Relaxed point defects in Mn3C2 (R-3c)

Each is one defect in a periodic cell, named by the atoms that it adds and removes. Nearby atoms may have rearranged, and its site needn't be the most stable one. Unless it was free, the lattice is the bulk crystal's, which may come from another functional.

One interstitial S atom (C32Mn48S, net moment 106.2 μB), relaxed in r2SCAN with the lattice free:
81
Lattice="5.0646 8.7096 -0.0007 5.0462 -8.6989 -0.0024 0.0087 5.8014 -8.8107" pbc="T T T"
C 5.042 -0.045 -8.657
C 2.543 4.308 -8.643
C 7.579 4.323 -8.598
C 5.06 8.667 -8.648
Mn 5.829 1.462 -7.759
Mn 0.843 4.22 -7.772
Mn 6.002 -1.497 -7.744
Mn 3.343 -0.116 -7.68
Mn 3.445 2.841 -7.747
Mn 8.516 2.88 -7.667
Mn 5.841 4.223 -7.692
Mn 3.326 5.847 -7.738
Mn 8.409 5.834 -7.651
Mn 5.987 7.259 -7.691
Mn 3.325 8.611 -7.729
Mn 5.874 10.194 -7.739
C 5.142 -2.961 -6.801
C 2.53 1.414 -6.8
C 7.545 1.394 -6.779
C 4.991 5.783 -6.826
C 4.999 2.834 -6.461
C 2.539 7.225 -6.49
C 5.123 11.531 -6.452
C 7.629 7.206 -6.281
Mn 4.617 -4.304 -5.505
Mn 4.479 -1.539 -5.512
Mn 6.8 -0.013 -5.495
Mn 4.106 1.428 -5.496
Mn 6.629 2.551 -5.507
Mn 1.761 2.798 -5.522
Mn 4.205 4.376 -5.513
Mn 1.702 5.787 -5.5
Mn 6.348 5.849 -5.492
Mn 4.187 7.177 -5.482
Mn 6.705 8.86 -5.503
Mn 4.12 10.109 -5.503
S 7.669 4.289 -5.182
C 7.638 7.221 -4.828
C 5.092 0.01 -4.567
C 2.53 4.302 -4.554
C 5.014 8.694 -4.565
C 5.15 -2.9 -4.208
C 2.503 1.429 -4.224
C 7.57 1.374 -4.2
C 4.967 5.774 -4.178
Mn 3.304 -2.923 -3.398
Mn 3.429 -0.098 -3.379
Mn 6.003 -4.381 -3.282
Mn 5.894 -1.393 -3.254
Mn 8.503 -0.03 -3.264
Mn 5.846 1.331 -3.267
Mn 0.778 1.355 -3.281
Mn 3.317 2.93 -3.286
Mn 8.4 2.92 -3.323
Mn 5.934 4.283 -3.312
Mn 3.309 5.699 -3.272
Mn 5.917 7.319 -3.346
C 5.039 -5.831 -2.375
C 5.039 2.863 -2.36
C 2.53 -1.489 -2.269
C 7.59 -1.474 -2.319
C 7.576 4.309 -2.146
C 5.058 -0.034 -2.006
C 2.529 4.31 -1.997
C 5.063 8.668 -2.018
Mn 4.219 -4.452 -1.138
Mn 6.789 -2.861 -1.065
Mn 4.136 -1.477 -1.094
Mn 1.71 -0.109 -1.109
Mn 4.254 1.484 -1.106
Mn 9.293 1.494 -1.093
Mn 1.589 2.86 -1.105
Mn 6.663 2.868 -1.111
Mn 4.255 4.25 -1.089
Mn 6.804 5.801 -1.128
Mn 4.132 7.235 -1.061
Mn 6.783 -0.097 -1.047
C 5.049 -2.943 -0.187
C 2.529 1.422 -0.206
C 5.062 5.767 -0.186
C 7.585 1.428 -0.118
